Relaxed structures: F-43m ZnS(110) on F-43m LiZnN(110)

3 cells of ZnS(110) on 4 of LiZnN(110), with [1-1-2] along [1-10]; the film is strained by +4.5% and +4.5% in the plane and −2.8% along its normal. The learned potential PET-MAD placed the film on the substrate, for up to three pairs of terminations. DFT then relaxed up to 6 Å on each side of the interface, with the rest of the substrate held and the rest of the film rigid, and the same atoms of each slab alone.

The interface (52 Li, 52 N, 30 S and 82 Zn atoms), relaxed in r2SCAN+rVV10:
216
Lattice="6.8727 0 0 0 9.7195 0 0 0 53.76" pbc="T T F"
Li 3.433 0.002 6.995
Li 6.87 0.002 6.995
Li 3.433 4.862 6.995
Li 6.87 4.862 6.995
N 1.721 3.62 7.352
N 5.157 3.62 7.352
N 1.721 8.48 7.352
N 5.157 8.48 7.352
Zn 0 2.649 7.51
Zn 3.437 2.649 7.51
Zn 0 7.509 7.51
Zn 3.437 7.509 7.51
N 0 1.208 8.975
N 3.437 1.208 8.975
Zn 1.717 4.84 8.951
Zn 5.153 4.84 8.951
N 0 6.067 8.975
N 3.437 6.067 8.975
Zn 1.717 9.7 8.951
Zn 5.153 9.7 8.951
Li 1.719 2.38 9.089
Li 5.155 2.38 9.089
Li 1.719 7.239 9.089
Li 5.155 7.239 9.089
Li 0 0.005 10.708
Li 3.436 0.005 10.708
Zn 0.001 2.446 10.748
Zn 3.437 2.446 10.748
N 1.719 3.646 10.738
N 5.155 3.646 10.738
Li 0 4.864 10.708
Li 3.436 4.864 10.708
Zn 0.001 7.306 10.748
Zn 3.437 7.306 10.748
N 1.719 8.505 10.738
N 5.155 8.505 10.738
Zn 1.718 0 12.434
Zn 5.154 0 12.434
N 0 1.215 12.434
N 3.436 1.215 12.434
Li 1.718 2.43 12.434
Li 5.154 2.43 12.434
Zn 1.718 4.86 12.434
Zn 5.154 4.86 12.434
N 0 6.075 12.434
N 3.436 6.075 12.434
Li 1.718 7.29 12.434
Li 5.154 7.29 12.434
Li 0 0 14.152
Li 3.436 0 14.152
Zn 0 2.43 14.152
Zn 3.436 2.43 14.152
N 1.718 3.645 14.152
N 5.154 3.645 14.152
Li 0 4.86 14.152
Li 3.436 4.86 14.152
Zn 0 7.29 14.152
Zn 3.436 7.29 14.152
N 1.718 8.505 14.152
N 5.154 8.505 14.152
Zn 1.718 0 15.871
Zn 5.154 0 15.871
N 0 1.215 15.871
N 3.436 1.215 15.871
Li 1.718 2.43 15.871
Li 5.154 2.43 15.871
Zn 1.718 4.86 15.871
Zn 5.154 4.86 15.871
N 0 6.075 15.871
N 3.436 6.075 15.871
Li 1.718 7.29 15.871
Li 5.154 7.29 15.871
Li 0 0 17.589
Li 3.436 0 17.589
Zn 0 2.43 17.589
Zn 3.436 2.43 17.589
N 1.718 3.645 17.589
N 5.154 3.645 17.589
Li 0 4.86 17.589
Li 3.436 4.86 17.589
Zn 0 7.29 17.589
Zn 3.436 7.29 17.589
N 1.718 8.505 17.589
N 5.154 8.505 17.589
Zn 1.718 0 19.307
Zn 5.154 0 19.307
N 0 1.215 19.307
N 3.436 1.215 19.307
Li 1.718 2.43 19.307
Li 5.154 2.43 19.307
Zn 1.718 4.86 19.307
Zn 5.154 4.86 19.307
N 0 6.075 19.307
N 3.436 6.075 19.307
Li 1.718 7.29 19.307
Li 5.154 7.29 19.307
Li 0 0 21.025
Li 3.436 0 21.025
Zn 0 2.43 21.025
Zn 3.436 2.43 21.025
N 1.718 3.645 21.025
N 5.154 3.645 21.025
Li 0 4.86 21.025
Li 3.436 4.86 21.025
Zn 0 7.29 21.025
Zn 3.436 7.29 21.025
N 1.718 8.505 21.025
N 5.154 8.505 21.025
Zn 1.718 0 22.743
Zn 5.154 0 22.743
N 0 1.215 22.743
N 3.436 1.215 22.743
Li 1.718 2.43 22.743
Li 5.154 2.43 22.743
Zn 1.718 4.86 22.743
Zn 5.154 4.86 22.743
N 0 6.075 22.743
N 3.436 6.075 22.743
Li 1.718 7.29 22.743
Li 5.154 7.29 22.743
Li 3.466 0.022 24.44
Zn 0.003 2.456 24.421
Zn 3.419 2.479 24.388
N 5.15 3.655 24.426
Zn 0.005 7.323 24.42
Zn 3.429 7.308 24.439
N 1.727 8.495 24.44
Li 0.002 0.019 24.524
N 1.706 3.669 24.484
Li 6.858 4.885 24.474
N 5.152 8.508 24.469
Li 3.421 4.886 24.555
Li 5.117 2.428 26.001
N 3.429 1.207 26.062
Li 1.721 2.34 26.072
N 6.84 6.086 26.145
Li 1.706 7.213 26.129
Li 5.153 7.266 26.074
N 0.018 1.214 26.178
Zn 1.837 9.66 26.216
Zn 5.117 0.069 26.28
Zn 1.608 4.858 26.336
Zn 5.192 4.881 26.288
N 3.443 6.103 26.29
Zn 6.806 2.747 27.569
Zn 3.473 2.388 27.65
Zn 3.459 7.771 27.704
N 5.064 3.52 27.755
Zn 6.821 7.285 27.761
N 1.629 8.347 27.779
Li 0.228 0.093 27.931
N 1.749 3.451 27.862
N 5.231 8.622 27.917
Li 3.392 4.781 28.062
Li 5.595 4.349 29.395
Li 1.613 8.43 29.65
Zn 1.512 3.065 29.778
Zn 5.372 9.241 29.781
S 5.962 6.86 30.214
S 0.821 0.827 30.253
S 3.473 4.128 30.516
Zn 3.863 6.3 30.851
S 4.504 0.604 31.793
S 0.109 3.835 31.889
Zn 2.201 0.115 31.983
Zn 4.764 2.994 32.05
Zn 0.157 6.159 32.117
S 2.265 7.334 32.054
Zn 5.693 9.546 33.733
Zn 1.202 3.056 33.813
S 5.734 7.135 33.838
S 1.071 0.685 33.905
S 3.463 3.871 33.869
Zn 3.516 6.267 33.899
S 4.579 0.644 35.678
Zn 4.625 3.042 35.68
S 6.87 3.884 35.678
Zn 0.043 6.282 35.68
S 2.288 7.124 35.678
Zn 2.334 9.522 35.68
S 1.143 0.644 37.525
Zn 1.189 3.042 37.526
S 3.434 3.884 37.525
Zn 3.48 6.282 37.526
S 5.725 7.124 37.525
Zn 5.771 9.522 37.526
S 4.579 0.644 39.371
Zn 4.625 3.042 39.372
S 6.87 3.884 39.371
Zn 0.043 6.282 39.372
S 2.288 7.124 39.371
Zn 2.334 9.522 39.372
S 1.143 0.644 41.217
Zn 1.189 3.042 41.218
S 3.434 3.884 41.217
Zn 3.48 6.282 41.218
S 5.725 7.124 41.217
Zn 5.771 9.522 41.218
Zn 4.635 3.037 43.038
Zn 0.053 6.277 43.038
Zn 2.344 9.517 43.038
S 4.594 0.635 43.074
S 0.012 3.875 43.074
S 2.303 7.115 43.074
S 1.149 0.641 44.915
S 3.439 3.881 44.915
S 5.73 7.121 44.915
Zn 1.201 3.036 44.975
Zn 3.492 6.275 44.975
Zn 5.783 9.515 44.975
Zn 4.947 2.812 46.293
Zn 0.365 6.052 46.293
Zn 2.656 9.292 46.293
S 4.624 0.611 46.81
S 0.042 3.851 46.81
S 2.333 7.09 46.81

The strained slab of F-43m ZnS(110) alone (30 S and 30 Zn atoms), relaxed in r2SCAN+rVV10:
60
Lattice="6.8727 0 0 0 9.7195 0 0 0 30.24" pbc="T T F"
S 1.164 0.62 6.758
S 3.454 3.861 6.759
S 5.743 7.1 6.759
Zn 1.485 2.822 7.277
Zn 3.775 6.061 7.277
Zn 6.068 9.303 7.275
Zn 4.613 3.045 8.593
Zn 0.03 6.285 8.593
Zn 2.321 9.524 8.593
S 4.559 0.651 8.654
S 6.851 3.89 8.655
S 2.268 7.129 8.655
S 1.133 0.644 10.496
Zn 1.175 3.046 10.527
S 3.424 3.884 10.496
Zn 3.465 6.286 10.527
S 5.715 7.125 10.496
Zn 5.756 9.526 10.527
S 4.554 0.653 12.35
S 6.845 3.893 12.35
S 2.264 7.133 12.35
Zn 4.6 3.051 12.351
Zn 0.019 6.291 12.351
Zn 2.309 9.531 12.351
S 1.118 0.653 14.196
Zn 1.164 3.051 14.197
S 3.409 3.893 14.196
Zn 3.455 6.291 14.197
S 5.7 7.133 14.196
Zn 5.746 9.531 14.197
S 4.554 0.653 16.042
Zn 4.6 3.051 16.043
S 6.845 3.893 16.042
Zn 0.019 6.291 16.043
S 2.264 7.133 16.042
Zn 2.309 9.531 16.043
S 1.118 0.653 17.888
Zn 1.164 3.051 17.889
S 3.409 3.893 17.888
Zn 3.455 6.291 17.889
S 5.7 7.133 17.888
Zn 5.746 9.531 17.889
S 4.569 0.645 19.745
Zn 4.61 3.047 19.709
S 6.86 3.885 19.745
Zn 0.028 6.287 19.709
S 2.278 7.124 19.745
Zn 2.319 9.526 19.709
S 1.124 0.65 21.586
Zn 1.176 3.045 21.646
S 3.415 3.89 21.586
Zn 3.467 6.285 21.646
S 5.705 7.13 21.586
Zn 5.758 9.524 21.646
Zn 4.922 2.821 22.964
Zn 0.34 6.061 22.964
Zn 2.631 9.301 22.964
S 4.599 0.62 23.482
S 0.018 3.86 23.482
S 2.308 7.1 23.482
